Relaxed point defects in MgHg2Cd2Se5 (I-4m2)

Each is one defect in a periodic cell, named by the atoms that it adds and removes. Nearby atoms may have rearranged, and its site needn't be the most stable one. Unless it was free, the lattice is the bulk crystal's, which may come from another functional.

One Mg vacancy (Cd18Hg18Mg8Se45), relaxed in r2SCAN+rVV10:
89
Lattice="12.9217 0 0 0 12.9217 0 -19.3826 -19.3826 15.1669" pbc="T T T"
Mg 0 4.25 0.036
Mg 4.295 4.295 0
Mg 8.627 4.295 0
Mg 4.295 8.627 0
Mg 8.627 8.627 0
Mg 0 8.672 0.036
Se 0 2.024 1.266
Se 0 10.898 1.266
Se 4.303 2.149 1.417
Se 8.619 2.149 1.417
Se 0 6.461 1.397
Se 4.303 6.461 1.408
Se 8.618 6.461 1.408
Se 4.303 10.773 1.417
Se 8.619 10.773 1.417
Cd -2.049 -2.147 2.836
Cd 2.049 -2.147 2.836
Cd -2.049 2.147 2.836
Cd 2.049 2.147 2.836
Cd 6.461 -2.149 2.929
Cd 6.461 2.149 2.929
Cd -2.141 6.461 2.942
Cd 2.141 6.461 2.942
Cd 6.461 6.461 2.935
Se -2.151 0 4.435
Se 2.151 0 4.435
Se -2.151 -4.282 4.453
Se 2.151 -4.282 4.453
Se 6.461 -4.306 4.479
Se 6.461 0 4.483
Se -2.151 4.282 4.453
Se 2.151 4.282 4.453
Se 6.461 4.306 4.479
Hg -4.293 -4.308 6.019
Hg 0 -4.309 6.005
Hg 4.293 -4.308 6.019
Hg -4.277 0 6
Hg 0 0 5.975
Hg 4.277 0 6
Hg -4.293 4.308 6.019
Hg 0 4.309 6.005
Hg 4.293 4.308 6.019
Se -8.611 -6.461 7.59
Se -4.31 -6.461 7.59
Se 0 -6.461 7.583
Se 0 -2.151 7.577
Se -8.611 -2.15 7.583
Se -4.311 -2.15 7.583
Se -8.611 2.15 7.583
Se -4.311 2.15 7.583
Se 0 2.151 7.577
Hg -10.769 -10.754 9.148
Hg -2.153 -10.754 9.148
Hg -10.769 -2.168 9.148
Hg -2.153 -2.168 9.148
Hg -6.461 -10.738 9.167
Hg -10.77 -6.461 9.162
Hg -6.461 -6.461 9.192
Hg -2.152 -6.461 9.162
Hg -6.461 -2.184 9.167
Se -10.767 -12.922 10.688
Se -6.461 -12.922 10.684
Se -2.154 -12.922 10.688
Se -10.743 -8.612 10.714
Se -6.461 -8.612 10.732
Se -2.178 -8.612 10.714
Se -10.743 -4.31 10.714
Se -6.461 -4.31 10.732
Se -2.178 -4.31 10.714
Cd -12.922 -12.922 12.232
Cd -8.61 -12.922 12.238
Cd -4.312 -12.922 12.238
Cd -12.922 -8.601 12.225
Cd -12.922 -4.32 12.225
Cd -8.608 -8.51 12.331
Cd -4.314 -8.51 12.331
Cd -8.608 -4.412 12.331
Cd -4.314 -4.412 12.331
Se -17.233 -15.08 13.75
Se -8.61 -15.08 13.75
Se -17.233 -10.764 13.75
Se -8.61 -10.764 13.75
Se -12.922 -15.079 13.759
Se -12.922 -10.764 13.759
Se -12.922 -6.461 13.77
Se -17.359 -6.461 13.901
Se -8.485 -6.461 13.901
Mg -15.133 -6.461 15.131
Mg -10.711 -6.461 15.131

One interstitial H atom (Cd10HHg10Mg5Se25, charge +1), loosely relaxed in r2SCAN+rVV10:
51
Lattice="8.6145 4.3072 0 4.3072 -8.6145 0 2.1536 2.1536 -15.1669" pbc="T T T"
Mg 10.773 2.158 -15.162
Se 6.453 -4.305 -13.796
Se 10.753 -4.313 -13.797
Se 6.495 -0.006 -13.792
Se 10.779 -0.005 -13.782
Se 10.758 4.311 -13.761
Cd 8.597 -4.283 -12.291
Cd 4.34 0.002 -12.308
Cd 8.637 0.018 -12.255
Cd 12.935 0.018 -12.273
Cd 8.577 4.317 -12.275
Se 4.398 2.165 -10.754
Se 8.665 -2.152 -10.737
Se 4.241 -2.136 -10.738
Se 12.865 -2.136 -10.721
Se 8.629 2.174 -10.723
Hg 2.188 1.493 -9.614
Hg 6.448 -2.041 -9.361
Hg 10.74 -2.15 -9.083
Hg 6.531 2.093 -9.124
Hg 10.739 2.144 -9.117
H 6.392 -5.223 -8.119
Se 10.75 -4.336 -7.616
Se 6.488 -0.042 -7.596
Se 10.753 0.005 -7.574
Se 2.137 -0.015 -7.519
Se 6.457 -3.951 -7.353
Hg 4.369 -0.005 -6.037
Hg 8.611 0.005 -5.985
Hg 8.523 4.314 -5.996
Hg 4.145 -4.295 -5.871
Hg 8.773 -4.349 -5.876
Se 8.612 2.163 -4.463
Se 4.305 -6.479 -4.44
Se 4.292 -2.105 -4.423
Se 8.621 -2.138 -4.44
Se 4.302 2.104 -4.433
Cd 6.454 -6.463 -2.903
Cd 6.463 -2.151 -2.914
Cd 2.13 -2.136 -2.905
Cd 10.765 -2.142 -2.896
Cd 6.472 2.145 -2.915
Se 6.47 -4.306 -1.402
Se 10.769 -4.311 -1.401
Se 2.147 0.004 -1.377
Se 6.474 0 -1.389
Se 10.768 0.016 -1.388
Mg 4.316 -4.303 -0.023
Mg 8.62 -4.306 -0.012
Mg 4.315 -0.005 -0.018
Mg 8.606 4.298 -0.004

One interstitial H atom (Cd10HHg10Mg5Se25, atomic moments summing to 0.6 μB), loosely relaxed in r2SCAN+rVV10:
51
Lattice="8.6145 4.3072 0 4.3072 -8.6145 0 2.1536 2.1536 -15.1669" pbc="T T T"
Mg 10.764 2.157 -15.165
Se 6.455 -4.306 -13.813
Se 10.762 -4.314 -13.817
Se 6.497 -0.006 -13.809
Se 10.778 -0.003 -13.8
Se 10.763 4.309 -13.78
Cd 8.603 -4.289 -12.302
Cd 4.342 -0.003 -12.309
Cd 8.638 0.011 -12.258
Cd 12.936 0.019 -12.28
Cd 8.586 4.308 -12.279
Se 8.66 -2.159 -10.76
Se 4.259 -2.141 -10.756
Se 12.857 -2.139 -10.756
Se 4.403 2.164 -10.782
Se 8.64 2.165 -10.745
Hg 2.188 1.593 -9.567
Hg 6.459 -2.052 -9.332
Hg 10.747 -2.152 -9.08
Hg 6.536 2.1 -9.124
Hg 10.753 2.154 -9.113
H 6.415 -5.274 -8.11
Se 10.744 -4.336 -7.613
Se 6.486 -0.039 -7.594
Se 10.762 0.009 -7.577
Se 2.135 -0.006 -7.528
Se 6.454 -3.978 -7.359
Hg 4.356 -0.004 -6.037
Hg 8.617 0.003 -5.992
Hg 8.537 4.313 -6.003
Hg 4.157 -4.295 -5.874
Hg 8.764 -4.333 -5.877
Se 4.297 -6.477 -4.417
Se 4.288 -2.109 -4.402
Se 8.618 -2.134 -4.412
Se 4.297 2.111 -4.42
Se 8.604 2.158 -4.447
Cd 6.453 -6.461 -2.903
Cd 6.457 -2.153 -2.908
Cd 2.122 -2.137 -2.905
Cd 10.764 -2.142 -2.887
Cd 6.465 2.146 -2.915
Se 6.463 -4.308 -1.384
Se 10.764 -4.313 -1.385
Se 2.14 0.006 -1.367
Se 6.464 0.001 -1.378
Se 10.76 0.017 -1.372
Mg 4.308 -4.305 -0.023
Mg 8.615 -4.306 -0.014
Mg 4.307 -0.008 -0.021
Mg 8.601 4.296 -0.006

One interstitial Li atom (Cd10Hg10LiMg5Se25, charge -1), relaxed in r2SCAN+rVV10:
51
Lattice="8.6145 4.3072 0 4.3072 -8.6145 0 2.1536 2.1536 -15.1669" pbc="T T T"
Mg 10.786 -2.161 -15.124
Se 6.454 -4.315 -13.871
Se 10.792 -4.333 -13.776
Se 6.522 0.035 -13.803
Se 10.753 0.01 -13.773
Se 10.709 4.278 -13.775
Cd 4.317 -0.002 -12.358
Cd 8.592 -4.255 -12.316
Cd 12.943 -0.056 -12.301
Cd 8.624 0.055 -12.173
Cd 8.598 4.247 -12.16
Se 4.642 -2.16 -10.893
Se 4.022 2.158 -10.885
Se 8.703 -2.158 -10.749
Se 12.863 -2.155 -10.737
Se 8.636 2.145 -10.574
Hg 6.127 2.158 -9.373
Hg 11.174 2.16 -9.354
Hg 6.323 -6.516 -9.034
Hg 10.786 -2.151 -9.029
Hg 6.663 -2.1 -9.026
Se 10.905 -4.4 -7.608
Se 6.46 -4.307 -7.567
Se 2.088 -0.118 -7.592
Se 6.536 0.123 -7.593
Se 10.629 0.096 -7.609
Li 8.634 2.143 -7.649
Hg 8.717 -4.446 -6.124
Hg 4.214 -4.179 -6.122
Hg 4.321 0 -6.093
Hg 8.58 -0.295 -5.778
Hg 8.677 4.606 -5.791
Se 8.595 2.159 -4.554
Se 4.29 -2.112 -4.439
Se 4.28 2.108 -4.436
Se 4.279 -6.183 -4.3
Se 8.604 -2.438 -4.306
Cd 2.097 -2.149 -2.985
Cd 6.476 2.157 -2.985
Cd 6.479 -6.436 -2.867
Cd 6.4 -2.197 -2.877
Cd 10.748 -2.147 -2.806
Se 10.772 -4.354 -1.359
Se 2.146 -0.022 -1.394
Se 6.461 0.009 -1.425
Se 10.732 0.059 -1.356
Se 6.467 -4.312 -1.299
Mg 4.282 -4.28 0.001
Mg 4.316 0.012 -0.038
Mg 8.579 -0.006 -0.001
Mg 8.619 4.266 -0.004

One interstitial Li atom (Cd20Hg20LiMg10Se50, charge +1), relaxed in r2SCAN+rVV10:
101
Lattice="12.9217 -4.3072 0 -4.3072 -12.9217 0 2.1536 2.1536 -15.1669" pbc="T T T"
Mg 6.464 -10.775 -15.157
Mg 2.152 -6.452 -15.156
Mg 10.768 -10.768 -15.146
Se 6.472 -12.933 -13.76
Se 10.761 -12.928 -13.753
Se 2.155 -8.609 -13.772
Se 6.456 -8.62 -13.773
Se 10.768 -8.608 -13.754
Se 2.141 -4.295 -13.758
Se 6.458 -4.314 -13.785
Se 10.745 -4.308 -13.802
Se 2.175 0.004 -13.802
Se 6.466 0.002 -13.783
Cd 12.921 -4.298 -12.335
Cd 4.317 0.008 -12.252
Cd 4.306 -12.91 -12.244
Cd 8.614 -12.94 -12.218
Cd 0.007 -8.588 -12.239
Cd 4.306 -8.618 -12.236
Cd 8.603 -8.646 -12.238
Cd -0.005 -4.295 -12.224
Cd 4.311 -4.329 -12.248
Cd 8.604 -4.322 -12.249
Se 8.617 -15.13 -10.653
Se 0.04 -10.759 -10.728
Se 4.312 -10.77 -10.709
Se 8.611 -10.791 -10.697
Se 4.302 -6.466 -10.708
Se 8.577 -6.477 -10.725
Se 0.003 -6.442 -10.699
Se 12.913 -6.406 -10.665
Se 4.342 -2.156 -10.737
Se 8.581 -2.16 -10.732
Hg 10.768 -10.778 -9.153
Hg 2.253 -2.259 -9.151
Hg 2.181 -10.761 -9.136
Hg 6.455 -10.755 -9.145
Hg -2.035 -10.713 -9.122
Hg 2.157 -6.49 -9.146
Hg 6.435 -6.482 -9.136
Hg 10.657 -6.544 -9.124
Li 12.91 -4.306 -9.07
Hg 6.459 -2.157 -9.122
Hg 10.655 -2.079 -9.125
Se 2.146 -12.92 -7.59
Se 6.452 -12.894 -7.561
Se -2.149 -8.599 -7.564
Se 2.16 -8.622 -7.576
Se 6.459 -8.62 -7.576
Se 10.767 -8.649 -7.56
Se 2.161 -4.347 -7.563
Se 6.466 -4.319 -7.592
Se 10.778 -4.312 -7.58
Se 2.142 -0.022 -7.59
Hg 0.06 -12.926 -5.968
Hg 4.286 -12.909 -6.008
Hg 8.614 -12.912 -6.017
Hg 0.019 -8.612 -6.015
Hg 4.309 -8.624 -6.014
Hg 8.597 -8.633 -6.011
Hg 0.004 -4.332 -6.01
Hg 4.323 -4.33 -6.008
Hg 8.54 -4.313 -5.96
Hg 12.927 -4.31 -5.9
Se -0.009 -10.763 -4.458
Se 4.301 -10.768 -4.452
Se 8.613 -10.776 -4.451
Se 4.31 -6.474 -4.457
Se 8.624 -6.477 -4.458
Se 4.299 -2.17 -4.462
Se 8.624 -2.145 -4.459
Se 8.616 -15.049 -4.437
Se -0.002 -6.471 -4.45
Se 0 -2.189 -4.438
Cd 6.458 -15.07 -2.909
Cd -2.147 -10.761 -2.911
Cd 2.149 -10.773 -2.924
Cd 6.456 -10.779 -2.926
Cd 10.765 -10.778 -2.922
Cd 2.156 -6.474 -2.928
Cd 6.461 -6.467 -2.93
Cd 10.764 -6.466 -2.911
Cd 2.158 -2.16 -2.911
Cd 6.459 -2.151 -2.935
Se -2.145 -12.921 -1.393
Se 2.161 -12.928 -1.393
Se 6.465 -12.921 -1.377
Se -2.158 -8.614 -1.376
Se 2.145 -8.621 -1.39
Se 6.456 -8.622 -1.399
Se 10.766 -8.624 -1.388
Se 2.158 -4.32 -1.394
Se 6.459 -4.307 -1.406
Se 10.771 -4.308 -1.389
Mg -4.298 -12.907 -0.01
Mg 0.009 -12.914 0
Mg 4.304 -8.625 -0.006
Mg 8.606 -8.628 -0.011
Mg 0.004 -4.316 -0.011
Mg 4.312 -4.31 -0.003
Mg 8.608 -4.298 -0.014

One interstitial Cu atom (Cd20CuHg20Mg10Se50, charge +1), relaxed in r2SCAN+rVV10:
101
Lattice="12.9217 -4.3072 0 -4.3072 -12.9217 0 2.1536 2.1536 -15.1669" pbc="T T T"
Mg 6.454 -10.755 -15.162
Mg 10.769 -10.764 -15.161
Mg -2.099 -10.712 -15.165
Mg 2.163 -6.464 -15.162
Mg 2.204 -2.202 -15.164
Mg 10.72 -2.097 -15.164
Se 6.45 -12.9 -13.761
Se 10.77 -12.905 -13.758
Se 2.156 -8.613 -13.772
Se 6.458 -8.608 -13.772
Se 10.766 -8.622 -13.759
Se 2.161 -4.319 -13.759
Se 6.473 -4.305 -13.787
Se 10.807 -4.304 -13.799
Se 2.12 0.004 -13.794
Se 6.449 0.006 -13.788
Cd 4.288 -12.905 -12.231
Cd 8.608 -12.902 -12.23
Cd 0.012 -8.605 -12.227
Cd 4.308 -8.615 -12.232
Cd 8.602 -8.622 -12.228
Cd 0.003 -4.324 -12.228
Cd 4.326 -4.321 -12.232
Cd 8.571 -4.305 -12.199
Cd 4.36 0.003 -12.193
Cd 12.921 -4.304 -12.106
Se 8.613 -15.04 -10.68
Se -0.012 -10.763 -10.705
Se 4.299 -10.764 -10.701
Se 8.61 -10.764 -10.693
Se 0 -6.463 -10.692
Se 4.314 -6.465 -10.705
Se 8.631 -6.462 -10.71
Se 12.925 -6.49 -10.682
Se 4.3 -2.161 -10.716
Se 8.625 -2.143 -10.715
Hg 6.461 -2.15 -9.154
Hg -2.146 -10.759 -9.117
Hg 2.15 -10.773 -9.136
Hg 6.451 -10.769 -9.138
Hg 10.765 -10.773 -9.137
Hg 2.161 -6.469 -9.141
Hg 6.466 -6.459 -9.148
Hg 10.762 -6.463 -9.119
Hg 2.165 -2.157 -9.121
Hg 10.757 -2.142 -9.119
Se 2.159 -12.929 -7.589
Se 6.462 -12.915 -7.57
Se 10.764 -12.915 -7.566
Se 2.15 -8.619 -7.584
Se 6.457 -8.61 -7.59
Se 10.768 -8.618 -7.579
Se 2.164 -4.314 -7.585
Se 6.461 -4.303 -7.6
Se 10.773 -4.304 -7.583
Se 2.164 0.001 -7.583
Hg 0.012 -12.917 -6.025
Hg 4.305 -12.928 -6.02
Hg 8.612 -12.923 -6.012
Hg 0.003 -8.611 -6.022
Hg 4.304 -8.624 -6.032
Hg 8.605 -8.624 -6.044
Hg 0.007 -4.315 -6.046
Hg 4.316 -4.309 -6.027
Hg 8.607 -4.301 -6.048
Hg 12.929 -4.298 -6.042
Se 8.624 -15.084 -4.451
Se 0.005 -10.763 -4.465
Se 4.302 -10.774 -4.466
Se 8.603 -10.759 -4.451
Se 4.306 -6.466 -4.473
Se 8.584 -6.46 -4.483
Se 0.007 -6.448 -4.458
Se 0.034 -2.152 -4.482
Se 4.313 -2.152 -4.471
Se 8.611 -2.169 -4.457
Cd 10.77 -6.459 -3.056
Cd 6.461 -15.027 -2.971
Cd 10.769 -10.823 -2.977
Cd -2.137 -10.75 -2.934
Cd 2.153 -10.767 -2.934
Cd 6.443 -10.787 -2.934
Cd 2.165 -6.471 -2.936
Cd 6.444 -6.465 -2.936
Cd 2.173 -2.148 -2.935
Cd 6.454 -2.142 -2.933
Se -2.137 -12.912 -1.405
Se 2.158 -12.918 -1.394
Se 6.46 -12.933 -1.38
Se -2.151 -8.604 -1.38
Se 2.151 -8.616 -1.395
Se 6.444 -8.623 -1.406
Se 10.766 -8.584 -1.373
Se 2.165 -4.308 -1.407
Se 6.451 -4.306 -1.406
Se 10.77 -4.339 -1.367
Mg 0.01 -12.908 -0.003
Mg 8.561 -8.661 -0.001
Mg 4.299 -8.619 -0.003
Cu 10.787 -6.473 -0.013
Mg 4.308 -4.303 -0.005

One interstitial Cu atom (Cd20CuHg20Mg10Se50, charge +2, atomic moments summing to 0.7 μB), relaxed in r2SCAN+rVV10:
101
Lattice="12.9217 -4.3072 0 -4.3072 -12.9217 0 2.1536 2.1536 -15.1669" pbc="T T T"
Mg 2.119 -10.754 -15.159
Mg 6.413 -6.46 -15.151
Mg 6.42 -2.152 -15.162
Mg 6.424 -10.773 -15.149
Mg 10.725 -10.774 -15.132
Mg 2.099 -6.44 -15.134
Se 6.413 -12.939 -13.758
Se 2.107 -8.603 -13.757
Se 6.41 -8.619 -13.76
Se 6.416 -4.302 -13.757
Se 10.704 -4.309 -13.797
Se 2.175 0.008 -13.811
Se 6.423 0.006 -13.774
Se 10.714 -12.934 -13.727
Se 10.715 -8.603 -13.75
Se 2.084 -4.275 -13.73
Cd 12.919 -4.308 -12.401
Cd 4.258 -12.903 -12.237
Cd 8.547 -12.949 -12.23
Cd 8.556 -8.663 -12.234
Cd -0.035 -8.581 -12.221
Cd 4.259 -8.612 -12.23
Cd -0.073 -4.274 -12.217
Cd 4.262 -4.304 -12.232
Cd 8.572 -4.313 -12.24
Cd 4.294 0.017 -12.225
Se 4.259 -10.766 -10.694
Se 8.566 -10.812 -10.686
Se -0.026 -10.748 -10.702
Se 4.24 -6.455 -10.702
Se 8.516 -6.48 -10.724
Se -0.045 -6.419 -10.687
Se 8.531 -2.155 -10.716
Se 4.254 -2.142 -10.708
Se 8.564 -15.166 -10.639
Se 12.857 -6.363 -10.629
Cu 11.976 -4.282 -9.599
Hg 6.405 -10.724 -9.152
Hg -2.13 -10.803 -9.122
Hg 2.117 -10.756 -9.13
Hg 10.727 -10.827 -9.148
Hg 10.524 -6.634 -9.057
Hg 2.105 -6.472 -9.127
Hg 6.367 -6.48 -9.138
Hg 2.157 -2.167 -9.105
Hg 6.382 -2.119 -9.132
Hg 10.532 -1.996 -9.033
Se 10.732 -12.951 -7.578
Se 2.111 -12.907 -7.575
Se 2.109 -8.614 -7.573
Se 6.407 -8.61 -7.564
Se 2.102 -4.316 -7.576
Se 6.376 -4.302 -7.614
Se 2.139 -0.012 -7.551
Se 6.433 -12.843 -7.514
Se 10.729 -8.703 -7.521
Se 10.719 -4.329 -7.544
Hg -0.012 -12.918 -5.969
Hg 4.225 -12.891 -5.977
Hg 8.62 -12.934 -5.975
Hg -0.042 -8.625 -6.009
Hg 4.244 -8.612 -5.998
Hg 8.529 -8.64 -5.98
Hg -0.015 -4.317 -5.968
Hg 4.234 -4.308 -5.993
Hg 12.913 -4.313 -5.983
Hg 8.37 -4.306 -5.923
Se -0.046 -6.48 -4.451
Se 4.269 -6.461 -4.457
Se 8.589 -6.474 -4.455
Se 4.276 -2.159 -4.45
Se 8.596 -2.139 -4.455
Se 8.583 -15.085 -4.446
Se -0.028 -10.76 -4.444
Se 4.263 -10.753 -4.436
Se 8.572 -10.782 -4.439
Se -0.036 -2.158 -4.447
Cd 6.435 -15.073 -2.906
Cd -2.183 -10.756 -2.914
Cd 2.11 -10.757 -2.891
Cd 6.413 -10.78 -2.903
Cd 10.728 -10.78 -2.907
Cd 2.112 -6.474 -2.921
Cd 6.415 -6.466 -2.918
Cd 10.737 -6.46 -2.908
Cd 2.117 -2.155 -2.913
Cd 6.423 -2.147 -2.914
Se -2.18 -12.916 -1.397
Se 2.124 -12.923 -1.382
Se 6.427 -12.929 -1.371
Se -2.203 -8.616 -1.367
Se 2.099 -8.604 -1.363
Se 6.407 -8.618 -1.392
Se 10.722 -8.618 -1.39
Se 2.12 -4.316 -1.398
Se 6.416 -4.309 -1.399
Se 10.731 -4.307 -1.384
Mg 8.59 -17.202 -0.016
Mg 8.56 -8.626 -0.014
Mg -0.034 -4.318 -0.019
Mg 8.565 -4.301 -0.016

One interstitial Be atom (BeCd10Hg10Mg5Se25, charge +2), loosely relaxed in r2SCAN+rVV10:
51
Lattice="8.6145 4.3072 0 4.3072 -8.6145 0 2.1536 2.1536 -15.1669" pbc="T T T"
Mg 6.51 -2.079 -15.164
Mg 10.773 -2.093 -15.123
Se 6.509 -4.271 -13.846
Se 10.796 -4.289 -13.788
Se 10.715 4.32 -13.809
Se 6.54 0.059 -13.712
Se 10.712 0.068 -13.709
Cd 4.283 0.126 -12.383
Cd 12.971 0.088 -12.372
Cd 8.637 -4.129 -12.315
Cd 8.608 4.362 -12.236
Cd 8.626 0.159 -12.1
Se 4.427 -2.045 -10.848
Se 12.905 -2.033 -10.772
Se 4.124 2.269 -10.846
Se 8.653 -2.058 -10.685
Se 8.585 2.349 -10.421
Hg 11.145 1.694 -9.266
Hg 6.379 -6.78 -9.2
Hg 6.493 -2.368 -9.221
Hg 10.798 -2.345 -9.19
Hg 5.966 1.942 -9.145
Be 8.632 3.55 -8.579
Se 6.571 -4.494 -7.71
Se 6.35 -0.155 -7.658
Se 11.072 -4.501 -7.623
Se 1.915 -0.278 -7.642
Se 10.74 -0.184 -7.57
Hg 4.405 -4.265 -6.241
Hg 8.502 0.092 -6.159
Hg 8.332 -4.193 -5.817
Hg 4.549 -0.081 -5.761
Hg 8.688 4.399 -5.452
Se 4.282 -2.279 -4.468
Se 8.672 -2.032 -4.499
Se 4.287 2.168 -4.505
Se 4.342 -6.234 -4.39
Se 8.59 2.052 -4.403
Cd 6.491 -2.157 -2.962
Cd 2.148 -2.183 -2.883
Cd 10.782 -2.099 -2.872
Cd 6.404 2.19 -2.884
Cd 6.492 -6.46 -2.849
Se 6.505 -4.269 -1.401
Se 10.75 -4.265 -1.4
Se 2.169 -0.022 -1.401
Se 6.442 -0.006 -1.447
Se 10.777 0.021 -1.324
Mg 4.306 -8.599 -0.032
Mg 4.327 0.014 -0.005
Mg 8.575 0.012 -0.019

One interstitial Be atom (BeCd10Hg10Mg5Se25), loosely relaxed in r2SCAN+rVV10:
51
Lattice="8.6145 4.3072 0 4.3072 -8.6145 0 2.1536 2.1536 -15.1669" pbc="T T T"
Se 6.424 -0.119 -13.872
Se 10.893 -0.13 -13.861
Se 10.737 4.228 -13.87
Se 10.764 -4.402 -13.77
Se 6.409 -4.448 -13.685
Cd 8.662 -0.26 -12.496
Cd 4.271 -0.294 -12.348
Cd 8.647 4.041 -12.27
Cd 8.636 -4.656 -12.229
Cd 12.868 -0.265 -12.108
Se 8.665 1.811 -10.901
Se 8.434 -2.333 -10.823
Se 4.192 1.799 -10.753
Se 4.267 -2.352 -10.695
Se 12.679 -2.519 -10.496
Hg 6.354 2.948 -9.509
Hg 10.599 2.518 -9.328
Hg 6.417 -6.33 -9.22
Hg 10.014 -1.223 -9.196
Hg 6.295 -1.879 -9.061
Be 11.511 -3.671 -8.995
Se 6.523 0.363 -7.79
Se 6.524 -4.202 -7.671
Se 2.208 0.126 -7.579
Se 10.779 0.448 -7.483
Se 10.94 -3.137 -7.035
Hg 8.796 -4.453 -6.243
Hg 4.41 -4.506 -6.062
Hg 4.533 -0.152 -6.149
Hg 8.473 -0.163 -6.056
Hg 8.766 4.179 -5.931
Se 4.345 2.1 -4.6
Se 4.305 -2.219 -4.547
Se 8.513 -2.243 -4.486
Se 8.61 2.053 -4.471
Se 4.413 -6.482 -4.359
Cd 10.718 -2.154 -3.056
Cd 2.177 -2.171 -2.972
Cd 6.436 2.12 -2.984
Cd 6.6 -6.437 -2.927
Cd 6.398 -2.2 -2.925
Se 10.78 -4.328 -1.488
Se 10.775 -0.045 -1.454
Se 2.165 -0.019 -1.432
Se 6.442 -0.032 -1.417
Se 6.469 -4.34 -1.341
Mg 8.671 -4.431 -0.054
Mg 8.623 -0.093 -0.067
Mg 8.604 4.255 -0.06
Mg 4.274 -4.475 -0.009
Mg 4.298 -0.078 -0.027

One interstitial O atom (Cd10Hg10Mg5OSe25, charge -2), loosely relaxed in r2SCAN+rVV10:
51
Lattice="8.6145 4.3072 0 4.3072 -8.6145 0 2.1536 2.1536 -15.1669" pbc="T T T"
Mg 6.981 2.131 -14.855
Mg 10.239 2.181 -14.862
Se 6.46 -4.306 -13.77
Se 10.612 -4.197 -13.79
Se 6.337 -0.161 -13.765
Se 10.933 -0.104 -13.8
O 8.616 2.149 -13.8
Se 10.877 4.471 -13.761
Cd 8.64 0.305 -12.503
Cd 8.592 3.975 -12.486
Cd 8.568 -4.192 -12.18
Cd 12.967 -0.1 -12.174
Cd 4.3 0.006 -12.148
Se 12.925 -2.354 -10.807
Se 8.595 -1.949 -10.795
Se 4.275 -2.201 -10.658
Se 4.343 2.22 -10.661
Se 8.624 2.135 -10.516
Hg 10.767 -2.145 -9.32
Hg 6.397 -6.456 -9.237
Hg 6.515 -2.108 -9.209
Hg 6.468 2.158 -9.04
Hg 10.773 2.15 -9.022
Se 6.416 -4.293 -7.643
Se 10.768 -4.224 -7.588
Se 10.791 -0.085 -7.581
Se 2.189 0.064 -7.56
Se 6.434 -0.027 -7.508
Hg 8.572 -4.308 -6.113
Hg 4.314 -4.38 -6.008
Hg 8.64 0.013 -6.007
Hg 8.617 4.368 -6.041
Hg 4.292 -0.036 -5.925
Se 4.205 -2.229 -4.452
Se 8.645 -2.19 -4.507
Se 4.262 2.208 -4.497
Se 8.722 2.202 -4.5
Se 4.317 -6.471 -4.367
Cd 6.441 -2.215 -3.054
Cd 6.5 2.228 -3.084
Cd 10.726 -2.084 -2.856
Cd 6.502 -6.532 -2.832
Cd 2.14 -2.153 -2.74
Se 6.446 0.015 -1.738
Se 6.404 -4.288 -1.414
Se 10.834 -4.326 -1.428
Se 2.38 0.005 -1.266
Se 10.531 -0.012 -1.28
Mg 4.172 -4.357 -0.054
Mg 8.623 -4.308 -0.068
Mg 0.125 0.051 -0.048
